Relaxed structures: Cmcm Y3Ge4(001) on Fm-3m MgO(100)

4 cells of Y3Ge4(001) on 10 of MgO(100), with [100] along [001]; the film is strained by +2.9% and −1.6% in the plane and −0.2% along its normal. The learned potential PET-MAD placed the film on the substrate, for up to three pairs of terminations. DFT then relaxed up to 6 Å on each side of the interface, with the rest of the substrate held and the rest of the film rigid, and the same atoms of each slab alone.

The interface (32 Ge, 90 Mg, 90 O and 24 Y atoms), relaxed in r2SCAN+rVV10:
236
Lattice="2.9591 2.9591 0 -14.7953 14.7953 0 0 0 46.08" pbc="T T F"
O 1.477 1.479 7.019
Mg -0.003 2.959 7.035
Mg 2.956 2.959 7.035
O -1.482 4.438 7.019
O 1.477 4.438 7.019
Mg -2.962 5.918 7.035
Mg -0.003 5.918 7.035
O -4.441 7.397 7.019
O -1.482 7.397 7.019
Mg -5.921 8.877 7.035
Mg -2.962 8.877 7.035
O -7.4 10.356 7.019
O -4.441 10.357 7.019
Mg -8.88 11.836 7.035
Mg -5.921 11.836 7.035
O -10.359 13.316 7.019
O -7.4 13.316 7.019
Mg -11.839 14.795 7.035
Mg -8.88 14.795 7.035
O -10.359 16.275 7.019
Mg 1.477 1.479 9.123
O -0.003 2.958 9.142
O 2.956 2.958 9.142
Mg -1.482 4.439 9.123
Mg 1.477 4.439 9.123
O -2.962 5.918 9.142
O -0.003 5.918 9.142
Mg -4.441 7.397 9.123
Mg -1.482 7.397 9.123
O -5.921 8.877 9.142
O -2.962 8.877 9.142
Mg -7.4 10.357 9.123
Mg -4.441 10.357 9.123
O -8.88 11.836 9.142
O -5.921 11.836 9.142
Mg -10.359 13.316 9.123
Mg -7.4 13.316 9.123
O -11.839 14.795 9.142
O -8.88 14.795 9.142
Mg -10.359 16.275 9.123
O 1.478 1.479 11.235
Mg -0.002 2.959 11.217
Mg 2.957 2.959 11.217
O -1.481 4.438 11.235
O 1.478 4.438 11.235
Mg -2.961 5.918 11.217
Mg -0.002 5.918 11.217
O -4.44 7.397 11.235
O -1.481 7.397 11.235
Mg -5.92 8.877 11.217
Mg -2.961 8.877 11.217
O -7.4 10.356 11.235
O -4.44 10.356 11.235
Mg -8.879 11.836 11.217
Mg -5.92 11.836 11.217
O -10.358 13.315 11.235
O -7.399 13.315 11.235
Mg -11.838 14.795 11.217
Mg -8.879 14.795 11.217
O -10.358 16.274 11.235
O 0 0 13.317
Mg -1.479 1.479 13.317
Mg 1.48 1.48 13.317
O -2.959 2.959 13.317
O 0 2.959 13.317
Mg -4.439 4.439 13.317
Mg -1.48 4.439 13.317
O -5.918 5.918 13.317
O -2.959 5.918 13.317
Mg -7.398 7.398 13.317
Mg -4.439 7.398 13.317
O -8.877 8.877 13.317
O -5.918 8.877 13.317
Mg -10.357 10.357 13.317
Mg -7.398 10.357 13.317
O -11.836 11.836 13.317
O -8.877 11.836 13.317
Mg -13.316 13.316 13.317
Mg -10.357 13.316 13.317
O -11.836 14.795 13.317
Mg 0 0 15.41
O -1.479 1.479 15.41
O 1.48 1.48 15.41
Mg -2.959 2.959 15.41
Mg 0 2.959 15.41
O -4.439 4.439 15.41
O -1.48 4.439 15.41
Mg -5.918 5.918 15.41
Mg -2.959 5.918 15.41
O -7.398 7.398 15.41
O -4.439 7.398 15.41
Mg -8.877 8.877 15.41
Mg -5.918 8.877 15.41
O -10.357 10.357 15.41
O -7.398 10.357 15.41
Mg -11.836 11.836 15.41
Mg -8.877 11.836 15.41
O -13.316 13.316 15.41
O -10.357 13.316 15.41
Mg -11.836 14.795 15.41
O 0 0 17.502
Mg -1.48 1.48 17.502
Mg 1.48 1.48 17.502
O -2.959 2.959 17.502
O 0 2.959 17.502
Mg -4.439 4.439 17.502
Mg -1.48 4.439 17.502
O -5.918 5.918 17.502
O -2.959 5.918 17.502
Mg -7.398 7.398 17.502
Mg -4.439 7.398 17.502
O -8.877 8.877 17.502
O -5.918 8.877 17.502
Mg -10.357 10.357 17.502
Mg -7.398 10.357 17.502
O -11.836 11.836 17.502
O -8.877 11.836 17.502
Mg -13.316 13.316 17.502
Mg -10.357 13.316 17.502
O -11.836 14.795 17.502
Mg 0 0 19.602
O -1.479 1.479 19.607
Mg -2.957 2.957 19.617
Mg -0.001 2.96 19.598
O -4.431 4.431 19.614
O -1.478 4.437 19.615
Mg -5.917 5.917 19.601
Mg -2.954 5.913 19.617
O -7.401 7.401 19.604
O -4.435 7.394 19.607
Mg -8.872 8.872 19.593
Mg -5.914 8.873 19.612
O -10.354 10.354 19.593
O -7.397 10.356 19.597
Mg -11.839 11.839 19.599
Mg -8.88 11.839 19.595
O -13.317 13.317 19.598
O -10.357 13.317 19.599
Mg -11.834 14.793 19.597
O -13.313 16.272 19.596
Mg -1.47 1.47 21.713
O -0.006 2.965 21.674
Mg -4.422 4.422 21.732
Mg -1.476 4.435 21.735
O -5.919 5.919 21.663
O -2.935 5.894 21.738
Mg -7.413 7.413 21.737
Mg -4.445 7.404 21.703
O -8.873 8.873 21.734
O -5.942 8.902 21.727
Mg -10.355 10.355 21.673
Mg -7.393 10.352 21.66
O -8.858 11.817 21.678
O -11.86 11.859 21.688
Mg -13.318 13.318 21.688
Mg -10.364 13.323 21.706
O -14.776 14.776 21.705
O -11.832 14.791 21.725
Mg -13.295 16.254 21.685
O -2.949 2.949 21.766
Mg 0.069 2.891 23.666
Mg -5.936 5.936 23.657
O -10.35 10.349 23.654
O -13.311 16.27 23.689
O -4.468 4.468 23.819
O -7.407 7.407 23.792
O -4.417 7.376 23.787
Mg -11.78 11.78 23.797
Mg -8.941 11.899 23.798
O -10.379 13.338 23.761
O -1.465 1.465 23.852
Mg -2.962 5.922 23.895
Mg -8.899 8.899 23.857
Mg -11.852 14.812 23.872
Mg -0.012 0.012 23.955
Mg -2.96 2.96 23.966
O -1.39 4.35 24.024
Mg -5.873 8.833 24.059
O -13.273 13.273 24.136
O -7.474 10.434 24.286
Y -0.797 3.758 26.52
Y -13.136 13.138 26.538
Y -7.839 10.799 26.638
Ge -13.119 16.08 26.613
Ge -10.876 10.879 26.696
Ge -3.656 3.658 26.804
Y -5.772 5.774 26.926
Ge -5.767 8.729 26.919
Y -0.382 0.384 28.646
Ge -2.43 2.432 28.662
Ge -9.828 9.83 28.717
Y -9.986 12.947 28.717
Ge -12.036 14.996 28.672
Ge -4.647 7.608 28.847
Y -2.618 5.579 28.862
Y -7.807 7.809 28.889
Ge -13.203 16.163 30.709
Ge -3.566 3.567 30.789
Ge -5.82 8.78 30.842
Ge -10.993 10.995 30.752
Y -0.54 3.5 30.932
Y -13.132 13.134 30.926
Y -5.734 5.735 30.983
Y -7.973 10.933 30.96
Ge 2.211 3.703 32.29
Ge -2.967 5.922 32.29
Ge -5.186 11.101 32.29
Ge -10.365 13.32 32.29
Y -3.2 3.215 33.662
Y -5.419 8.393 33.662
Y -10.598 10.612 33.662
Y -12.817 15.791 33.662
Ge -0.167 3.127 33.854
Ge -5.345 5.346 33.854
Ge -7.564 10.524 33.854
Ge -12.742 12.744 33.854
Y -1.121 1.123 35.792
Y -3.34 6.302 35.792
Y -8.518 8.521 35.792
Y -10.738 13.699 35.792
Ge -1.327 4.292 35.891
Ge -6.505 6.511 35.891
Ge -8.724 11.689 35.891
Ge -13.903 13.909 35.891
Ge -0.157 3.116 37.816
Ge -5.335 5.336 37.816
Ge -7.555 10.514 37.816
Ge -12.733 12.733 37.816
Y -3.23 3.232 38.039
Y -5.449 8.41 38.039
Y -10.628 10.63 38.039
Y -12.847 15.808 38.039
Ge -1.167 1.174 39.123
Ge -3.386 6.352 39.123
Ge -8.565 8.571 39.123
Ge -10.784 13.75 39.123

The strained slab of Cmcm Y3Ge4(001) alone (32 Ge and 24 Y atoms), relaxed in r2SCAN+rVV10:
56
Lattice="2.9591 2.9591 0 -14.7953 14.7953 0 0 0 25.6" pbc="T T F"
Ge -3.502 3.506 6.595
Y -0.543 3.508 6.625
Y -5.722 5.727 6.626
Ge -5.722 8.684 6.596
Ge -10.9 10.904 6.595
Y -7.941 10.906 6.625
Y -13.119 13.125 6.626
Ge -13.119 16.082 6.596
Ge -2.401 2.407 8.607
Ge -4.621 7.585 8.607
Ge -9.799 9.805 8.607
Ge -12.018 14.983 8.607
Y -0.357 0.362 8.66
Y -2.576 5.54 8.659
Y -7.755 7.76 8.66
Y -9.974 12.938 8.659
Ge -3.563 3.569 10.658
Ge -5.782 8.747 10.659
Ge -10.961 10.966 10.659
Ge -13.18 16.145 10.659
Y -0.529 3.494 10.825
Y -5.707 5.713 10.825
Y -7.927 10.892 10.825
Y -13.105 13.111 10.825
Ge -0.73 0.732 12.17
Ge -2.949 5.91 12.17
Ge -8.128 8.13 12.17
Ge -10.347 13.308 12.17
Y -3.182 3.203 13.542
Y -5.402 8.381 13.542
Y -10.58 10.6 13.542
Y -12.799 15.779 13.542
Ge -0.149 3.115 13.734
Ge -5.327 5.334 13.734
Ge -7.546 10.512 13.734
Ge -12.725 12.732 13.734
Y -1.103 1.111 15.672
Y -3.322 6.29 15.672
Y -8.501 8.509 15.672
Y -10.72 13.687 15.672
Ge -1.309 4.279 15.771
Ge -6.487 6.499 15.771
Ge -8.707 11.677 15.771
Ge -13.885 13.896 15.771
Ge -0.139 3.104 17.697
Ge -5.318 5.324 17.697
Ge -7.537 10.502 17.697
Ge -12.716 12.721 17.697
Y -3.212 3.22 17.919
Y -5.432 8.398 17.919
Y -10.61 10.618 17.919
Y -12.829 15.796 17.919
Ge -1.149 1.162 19.004
Ge -3.368 6.34 19.004
Ge -8.547 8.559 19.004
Ge -10.766 13.738 19.004

The interface (32 Ge, 90 Mg, 90 O and 24 Y atoms), relaxed in r2SCAN+rVV10:
236
Lattice="2.9591 2.9591 0 -14.7953 14.7953 0 0 0 46.08" pbc="T T F"
O 1.477 1.479 7.045
O -1.482 4.438 7.045
O 1.477 4.438 7.045
O -4.441 7.397 7.045
O -1.482 7.397 7.045
O -7.4 10.356 7.045
O -4.441 10.357 7.045
O -10.359 13.316 7.045
O -7.4 13.316 7.045
O -10.359 16.275 7.045
Mg -0.003 2.959 7.061
Mg 2.956 2.959 7.061
Mg -2.962 5.918 7.061
Mg -0.003 5.918 7.061
Mg -5.921 8.877 7.061
Mg -2.962 8.877 7.061
Mg -8.88 11.836 7.061
Mg -5.921 11.836 7.061
Mg -11.839 14.795 7.061
Mg -8.88 14.795 7.061
Mg 1.477 1.479 9.149
Mg -1.482 4.439 9.149
Mg 1.477 4.439 9.149
Mg -4.441 7.397 9.149
Mg -1.482 7.397 9.149
Mg -7.4 10.357 9.149
Mg -4.441 10.357 9.149
Mg -10.359 13.316 9.149
Mg -7.4 13.316 9.149
Mg -10.359 16.275 9.149
O -0.003 2.958 9.168
O 2.956 2.958 9.168
O -2.962 5.918 9.168
O -0.003 5.918 9.168
O -5.921 8.877 9.168
O -2.962 8.877 9.168
O -8.88 11.836 9.168
O -5.921 11.836 9.168
O -11.839 14.795 9.168
O -8.88 14.795 9.168
Mg -0.002 2.959 11.244
Mg 2.957 2.959 11.244
Mg -2.961 5.918 11.244
Mg -0.002 5.918 11.244
Mg -5.92 8.877 11.244
Mg -2.961 8.877 11.244
Mg -8.879 11.836 11.244
Mg -5.92 11.836 11.244
Mg -11.838 14.795 11.244
Mg -8.879 14.795 11.244
O 1.478 1.479 11.261
O -1.481 4.438 11.261
O 1.478 4.438 11.261
O -4.44 7.397 11.261
O -1.481 7.397 11.261
O -7.4 10.356 11.261
O -4.44 10.356 11.261
O -10.358 13.315 11.261
O -7.399 13.315 11.261
O -10.358 16.274 11.261
O 0 0 13.344
Mg -1.479 1.479 13.344
Mg 1.48 1.48 13.344
O -2.959 2.959 13.344
O 0 2.959 13.344
Mg -4.439 4.439 13.344
Mg -1.48 4.439 13.344
O -5.918 5.918 13.344
O -2.959 5.918 13.344
Mg -7.398 7.398 13.344
Mg -4.439 7.398 13.344
O -8.877 8.877 13.344
O -5.918 8.877 13.344
Mg -10.357 10.357 13.344
Mg -7.398 10.357 13.344
O -11.836 11.836 13.344
O -8.877 11.836 13.344
Mg -13.316 13.316 13.344
Mg -10.357 13.316 13.344
O -11.836 14.795 13.344
Mg 0 0 15.436
O -1.479 1.479 15.436
O 1.48 1.48 15.436
Mg -2.959 2.959 15.436
Mg 0 2.959 15.436
O -4.439 4.439 15.436
O -1.48 4.439 15.436
Mg -5.918 5.918 15.436
Mg -2.959 5.918 15.436
O -7.398 7.398 15.436
O -4.439 7.398 15.436
Mg -8.877 8.877 15.436
Mg -5.918 8.877 15.436
O -10.357 10.357 15.436
O -7.398 10.357 15.436
Mg -11.836 11.836 15.436
Mg -8.877 11.836 15.436
O -13.316 13.316 15.436
O -10.357 13.316 15.436
Mg -11.836 14.795 15.436
O 0 0 17.529
Mg -1.48 1.48 17.529
Mg 1.48 1.48 17.529
O -2.959 2.959 17.529
O 0 2.959 17.529
Mg -4.439 4.439 17.529
Mg -1.48 4.439 17.529
O -5.918 5.918 17.529
O -2.959 5.918 17.529
Mg -7.398 7.398 17.529
Mg -4.439 7.398 17.529
O -8.877 8.877 17.529
O -5.918 8.877 17.529
Mg -10.357 10.357 17.529
Mg -7.398 10.357 17.529
O -11.836 11.836 17.529
O -8.877 11.836 17.529
Mg -13.316 13.316 17.529
Mg -10.357 13.316 17.529
O -11.836 14.795 17.529
O 1.475 1.482 19.637
Mg -0.006 2.962 19.614
O -1.469 4.426 19.633
O 1.482 4.434 19.62
Mg -2.962 5.92 19.63
Mg -0.009 5.925 19.633
O -4.438 7.395 19.628
O -1.472 7.389 19.63
Mg -5.919 8.877 19.64
Mg -2.964 8.881 19.637
O -7.409 10.367 19.63
O -4.443 10.359 19.626
Mg -8.878 11.835 19.631
Mg -5.918 11.835 19.629
O -10.369 13.325 19.629
O -7.415 13.331 19.628
Mg -11.842 14.799 19.635
Mg -8.884 14.799 19.624
O -10.364 16.279 19.641
Mg -11.833 17.749 19.628
Mg 1.471 4.443 21.648
Mg 1.473 1.482 21.737
O 2.926 2.988 21.743
O -2.947 5.905 21.699
Mg -4.451 7.408 21.746
Mg -1.476 7.393 21.73
O -5.924 8.879 21.734
O -2.962 8.878 21.726
Mg -7.402 10.358 21.736
Mg -4.441 10.356 21.749
O -5.933 11.848 21.697
O -8.922 11.877 21.741
Mg -10.371 13.324 21.689
Mg -7.416 13.331 21.727
O -0.002 2.957 21.775
Mg -1.472 4.427 21.766
O 0.036 5.878 21.762
O -11.828 14.782 21.751
O -8.899 14.812 21.774
Mg -10.363 16.276 21.764
O 1.44 1.513 23.749
Mg -2.945 5.904 23.733
Mg -5.941 11.856 23.738
O -7.427 13.34 23.735
O -1.456 4.408 23.819
O -4.455 4.455 23.794
Mg -2.976 8.889 23.85
O -7.421 10.377 23.835
O -4.468 10.379 23.828
O -10.358 16.267 23.817
Mg -0.005 2.955 23.898
O -4.402 7.358 23.858
Mg -5.927 8.88 23.942
Mg -8.863 11.816 23.921
Mg -8.886 14.793 23.911
Mg -11.906 14.857 23.913
Mg -11.795 17.708 23.872
Mg -0.059 5.971 24.046
O -10.422 13.367 24.318
O 1.548 4.36 24.453
Ge -7.69 13.553 26.641
Y -10.708 13.621 26.727
Ge -12.851 15.751 26.669
Y 1.681 4.198 26.759
Ge -0.503 6.348 26.829
Ge -5.674 8.564 26.802
Y -3.481 6.366 27.168
Y -5.624 11.471 27.196
Ge -1.149 4.044 28.012
Ge -3.44 9.289 27.951
Ge -8.582 11.481 27.984
Ge -10.645 16.505 28.035
Y -8.167 14.02 29.687
Y -13.306 16.202 29.651
Y -0.693 6.543 29.785
Y -5.895 8.785 29.796
Ge 1.466 4.397 29.906
Ge -11.132 14.033 29.893
Ge -3.731 6.635 29.985
Ge -5.972 11.834 29.993
Ge 2.56 3.278 31.875
Y -0.587 3.492 31.876
Ge -2.618 5.498 31.875
Y -2.806 8.671 31.876
Ge -4.837 10.676 31.875
Y -7.984 10.89 31.876
Ge -10.016 12.895 31.875
Y -10.203 16.068 31.876
Ge 1.422 4.453 33.868
Ge -3.757 6.673 33.868
Ge -5.976 11.851 33.868
Ge -11.154 14.07 33.868
Y -0.724 6.589 34.056
Y -5.902 8.808 34.056
Y -8.121 13.987 34.056
Y -13.3 16.206 34.056
Ge -0.963 3.875 35.447
Ge -3.183 9.053 35.447
Ge -8.361 11.273 35.447
Ge -10.58 16.451 35.447
Y 1.759 4.106 36.801
Y -3.42 6.325 36.801
Y -5.639 11.503 36.801
Y -10.817 13.722 36.801
Ge -0.38 6.244 36.981
Ge -5.559 8.463 36.981
Ge -7.778 13.642 36.981
Ge -12.957 15.861 36.981
Y -1.367 4.273 38.948
Y -3.587 9.452 38.948
Y -8.765 11.671 38.948
Y -10.984 16.849 38.948
Ge 0.783 2.116 39.021
Ge -1.436 7.294 39.021
Ge -6.614 9.514 39.021
Ge -8.833 14.692 39.021

The strained slab of Cmcm Y3Ge4(001) alone (32 Ge and 24 Y atoms), relaxed in r2SCAN+rVV10:
56
Lattice="2.9591 2.9591 0 -14.7953 14.7953 0 0 0 25.6" pbc="T T F"
Ge -0.742 6.403 6.558
Ge -5.92 8.623 6.559
Ge -8.139 13.8 6.558
Ge -13.317 16.019 6.56
Y 1.455 4.206 7.08
Y -3.723 6.425 7.079
Y -5.943 11.604 7.079
Y -11.121 13.823 7.079
Ge -1.512 4.214 7.782
Ge -3.731 9.392 7.782
Ge -8.91 11.612 7.781
Ge -11.129 16.79 7.784
Y 1.286 1.416 9.703
Y -0.933 6.595 9.702
Y -6.112 8.814 9.703
Y -8.331 13.993 9.702
Ge 1.231 4.442 9.961
Ge -3.947 6.662 9.96
Ge -6.166 11.84 9.96
Ge -11.344 14.059 9.96
Ge 2.363 3.286 11.869
Y -0.784 3.5 11.87
Ge -2.815 5.505 11.869
Y -3.003 8.678 11.87
Ge -5.034 10.684 11.869
Y -8.181 10.898 11.87
Ge -10.213 12.903 11.869
Y -10.4 16.076 11.87
Ge 1.225 4.461 13.862
Ge -3.954 6.68 13.862
Ge -6.173 11.859 13.862
Ge -11.351 14.078 13.862
Y 1.299 1.418 14.049
Y -0.921 6.597 14.049
Y -6.099 8.816 14.049
Y -8.318 13.995 14.049
Ge -1.16 3.883 15.44
Ge -3.38 9.061 15.44
Ge -8.558 11.28 15.44
Ge -10.777 16.459 15.44
Y 1.562 4.113 16.794
Y -3.617 6.332 16.794
Y -5.836 11.511 16.794
Y -11.014 13.73 16.794
Ge -0.577 6.252 16.975
Ge -5.756 8.471 16.975
Ge -7.975 13.649 16.975
Ge -13.153 15.869 16.975
Y -1.564 4.281 18.941
Y -3.784 9.459 18.941
Y -8.962 11.679 18.941
Y -11.181 16.857 18.941
Ge 0.586 2.124 19.015
Ge -1.633 7.302 19.015
Ge -6.811 9.521 19.015
Ge -9.03 14.7 19.015

The interface (32 Ge, 90 Mg, 90 O and 24 Y atoms), relaxed in r2SCAN+rVV10:
236
Lattice="2.9591 2.9591 0 -14.7953 14.7953 0 0 0 46.08" pbc="T T F"
O 1.477 1.479 7.08
Mg -0.003 2.959 7.096
Mg 2.956 2.959 7.096
O -1.482 4.438 7.08
O 1.477 4.438 7.08
Mg -2.962 5.918 7.096
Mg -0.003 5.918 7.096
O -4.441 7.397 7.08
O -1.482 7.397 7.08
Mg -5.921 8.877 7.096
Mg -2.962 8.877 7.096
O -7.4 10.356 7.08
O -4.441 10.357 7.08
Mg -8.88 11.836 7.096
Mg -5.921 11.836 7.096
O -10.359 13.316 7.08
O -7.4 13.316 7.08
Mg -11.839 14.795 7.096
Mg -8.88 14.795 7.096
O -10.359 16.275 7.08
Mg 1.477 1.479 9.184
O -0.003 2.958 9.203
O 2.956 2.958 9.203
Mg -1.482 4.439 9.184
Mg 1.477 4.439 9.184
O -2.962 5.918 9.203
O -0.003 5.918 9.203
Mg -4.441 7.397 9.184
Mg -1.482 7.397 9.184
O -5.921 8.877 9.203
O -2.962 8.877 9.203
Mg -7.4 10.357 9.184
Mg -4.441 10.357 9.184
O -8.88 11.836 9.203
O -5.921 11.836 9.203
Mg -10.359 13.316 9.184
Mg -7.4 13.316 9.184
O -11.839 14.795 9.203
O -8.88 14.795 9.203
Mg -10.359 16.275 9.184
O 1.478 1.479 11.296
Mg -0.002 2.959 11.278
Mg 2.957 2.959 11.278
O -1.481 4.438 11.296
O 1.478 4.438 11.296
Mg -2.961 5.918 11.278
Mg -0.002 5.918 11.278
O -4.44 7.397 11.296
O -1.481 7.397 11.296
Mg -5.92 8.877 11.278
Mg -2.961 8.877 11.278
O -7.4 10.356 11.296
O -4.44 10.356 11.296
Mg -8.879 11.836 11.278
Mg -5.92 11.836 11.278
O -10.358 13.315 11.296
O -7.399 13.315 11.296
Mg -11.838 14.795 11.278
Mg -8.879 14.795 11.278
O -10.358 16.274 11.296
O 0 0 13.379
Mg -1.479 1.479 13.379
Mg 1.48 1.48 13.379
O -2.959 2.959 13.379
O 0 2.959 13.379
Mg -4.439 4.439 13.379
Mg -1.48 4.439 13.379
O -5.918 5.918 13.379
O -2.959 5.918 13.379
Mg -7.398 7.398 13.379
Mg -4.439 7.398 13.379
O -8.877 8.877 13.379
O -5.918 8.877 13.379
Mg -10.357 10.357 13.379
Mg -7.398 10.357 13.379
O -11.836 11.836 13.379
O -8.877 11.836 13.379
Mg -13.316 13.316 13.379
Mg -10.357 13.316 13.379
O -11.836 14.795 13.379
Mg 0 0 15.471
O -1.479 1.479 15.471
O 1.48 1.48 15.471
Mg -2.959 2.959 15.471
Mg 0 2.959 15.471
O -4.439 4.439 15.471
O -1.48 4.439 15.471
Mg -5.918 5.918 15.471
Mg -2.959 5.918 15.471
O -7.398 7.398 15.471
O -4.439 7.398 15.471
Mg -8.877 8.877 15.471
Mg -5.918 8.877 15.471
O -10.357 10.357 15.471
O -7.398 10.357 15.471
Mg -11.836 11.836 15.471
Mg -8.877 11.836 15.471
O -13.316 13.316 15.471
O -10.357 13.316 15.471
Mg -11.836 14.795 15.471
O 0 0 17.563
Mg -1.48 1.48 17.563
Mg 1.48 1.48 17.563
O -2.959 2.959 17.563
O 0 2.959 17.563
Mg -4.439 4.439 17.563
Mg -1.48 4.439 17.563
O -5.918 5.918 17.563
O -2.959 5.918 17.563
Mg -7.398 7.398 17.563
Mg -4.439 7.398 17.563
O -8.877 8.877 17.563
O -5.918 8.877 17.563
Mg -10.357 10.357 17.563
Mg -7.398 10.357 17.563
O -11.836 11.836 17.563
O -8.877 11.836 17.563
Mg -13.316 13.316 17.563
Mg -10.357 13.316 17.563
O -11.836 14.795 17.563
Mg -8.88 8.88 19.646
Mg -0.001 0.001 19.667
O -1.478 1.478 19.654
Mg -2.957 2.957 19.666
Mg 0.001 2.958 19.661
O -4.445 4.445 19.661
O -1.482 4.441 19.655
Mg -5.91 5.91 19.673
Mg -2.953 5.912 19.67
O -7.411 7.411 19.675
O -4.451 7.41 19.672
Mg -5.908 8.867 19.661
O -10.344 10.344 19.681
O -7.399 10.358 19.657
Mg -11.84 11.84 19.67
Mg -8.887 11.846 19.666
O -13.307 13.307 19.661
O -10.344 13.302 19.67
Mg -11.842 14.801 19.667
O -13.311 16.27 19.655
O -2.961 2.96 21.747
O 0.003 2.956 21.733
Mg -7.403 10.362 21.666
Mg -1.476 1.476 21.763
Mg 1.48 1.478 21.77
Mg -4.43 4.429 21.783
Mg -1.478 4.437 21.765
O -5.928 5.928 21.763
O -2.962 5.921 21.761
Mg -7.394 7.393 21.776
Mg -4.422 7.38 21.783
O -8.882 8.881 21.836
O -5.961 8.92 21.796
Mg -10.357 10.357 21.811
O -11.823 11.823 21.756
O -8.838 11.796 21.822
Mg -13.327 13.326 21.778
Mg -10.365 13.324 21.769
O -14.788 14.788 21.756
O -11.832 14.791 21.755
O 1.479 1.48 23.842
Mg 0.008 2.951 23.804
O -1.46 4.419 23.841
O -7.424 7.424 23.813
Mg -11.852 11.852 23.836
O -10.379 13.337 23.826
Mg -0.008 0.007 23.923
O -1.485 1.485 23.856
Mg -2.949 2.948 23.874
Mg -5.896 5.896 23.889
Mg -2.936 5.895 23.908
O -4.438 7.396 23.867
O -1.48 7.397 23.877
Mg -5.859 8.817 23.891
Mg -5.918 11.835 23.941
O -13.299 13.298 23.909
O -7.378 13.295 23.89
Mg -11.858 14.816 23.875
Mg -8.954 11.913 23.992
O -7.381 10.339 24.535
Ge -4.183 10.092 26.598
Y -7.444 10.398 26.759
Ge -9.665 12.615 26.815
Ge 2.787 3.119 26.859
Ge -2.419 5.366 26.87
Ge -0.113 6.019 27.759
Ge -7.34 13.25 27.804
Ge -12.652 15.6 27.781
Y -9.665 15.572 27.788
Y -0.064 3.01 27.888
Y -2.3 8.205 27.869
Ge -5.516 8.464 28.124
Ge 0.945 4.958 29.949
Ge -4.239 7.184 29.916
Ge -11.601 14.545 29.934
Y -2.198 5.146 30.025
Y -4.457 10.364 30.038
Ge -6.472 12.375 29.971
Y -9.535 12.483 29.959
Y -11.805 17.712 30.012
Ge -0.184 6.095 31.944
Ge -5.363 8.314 31.944
Ge -7.582 13.493 31.944
Ge -12.76 15.712 31.944
Y -0.11 3.052 32.132
Y -2.33 8.231 32.132
Y -7.508 10.45 32.132
Y -9.727 15.629 32.132
Ge 2.622 3.295 33.488
Ge -2.556 5.514 33.488
Ge -4.775 10.692 33.488
Ge -9.954 12.912 33.488
Y 0.168 5.743 34.862
Y -5.01 7.962 34.862
Y -7.229 13.14 34.862
Y -12.408 15.36 34.862
Ge 0.245 2.704 35.029
Ge -1.974 7.883 35.029
Ge -7.153 10.102 35.029
Ge -9.372 15.28 35.029
Y 2.224 3.685 37.032
Y -2.954 5.904 37.032
Y -5.173 11.082 37.032
Y -10.352 13.302 37.032
Ge -0.911 3.862 37.069
Ge -3.131 9.04 37.069
Ge -8.309 11.259 37.069
Ge -10.528 16.438 37.069
Ge 0.209 2.74 39.083
Y 0.196 5.714 39.075
Y -4.982 7.933 39.075
Ge -2.01 7.918 39.083
Ge -7.189 10.137 39.083
Y -7.202 13.111 39.075
Y -12.38 15.331 39.075
Ge -9.408 15.316 39.083

The strained slab of Cmcm Y3Ge4(001) alone (32 Ge and 24 Y atoms), relaxed in r2SCAN+rVV10:
56
Lattice="2.9591 2.9591 0 -14.7953 14.7953 0 0 0 25.6" pbc="T T F"
Ge 2.884 3.015 6.654
Ge -2.295 5.234 6.654
Ge -4.514 10.413 6.654
Ge -9.692 12.632 6.654
Y -0.064 3.003 7.738
Y -2.283 8.181 7.738
Y -7.462 10.4 7.738
Y -9.681 15.579 7.738
Ge -0.118 6.016 7.763
Ge -5.296 8.236 7.763
Ge -7.515 13.414 7.763
Ge -12.693 15.633 7.763
Ge 0.967 4.929 9.847
Ge -4.212 7.148 9.847
Ge -6.431 12.326 9.847
Ge -11.609 14.546 9.847
Y -2.18 5.12 9.936
Y -4.399 10.298 9.936
Y -9.577 12.517 9.936
Y -11.797 17.696 9.936
Ge -0.164 6.066 11.862
Ge -5.342 8.286 11.862
Ge -7.561 13.464 11.862
Ge -12.739 15.683 11.862
Y -0.09 3.024 12.049
Y -2.309 8.202 12.049
Y -7.487 10.422 12.049
Y -9.707 15.6 12.049
Ge 2.643 3.266 13.405
Ge -2.535 5.485 13.405
Ge -4.755 10.664 13.405
Ge -9.933 12.883 13.405
Y 0.189 5.714 14.779
Y -4.989 7.933 14.779
Y -7.209 13.112 14.779
Y -12.387 15.331 14.779
Ge 0.266 2.676 14.946
Ge -1.954 7.854 14.946
Ge -7.132 10.073 14.946
Ge -9.351 15.252 14.946
Y 2.245 3.656 16.949
Y -2.933 5.875 16.949
Y -5.153 11.054 16.949
Y -10.331 13.273 16.949
Ge -0.89 3.833 16.986
Ge -3.11 9.011 16.986
Ge -8.288 11.231 16.986
Ge -10.507 16.409 16.986
Ge 0.23 2.711 19
Y 0.217 5.685 18.992
Y -4.962 7.904 18.992
Ge -1.989 7.889 19
Ge -7.168 10.109 19
Y -7.181 13.083 18.992
Y -12.359 15.302 18.992
Ge -9.387 15.287 19
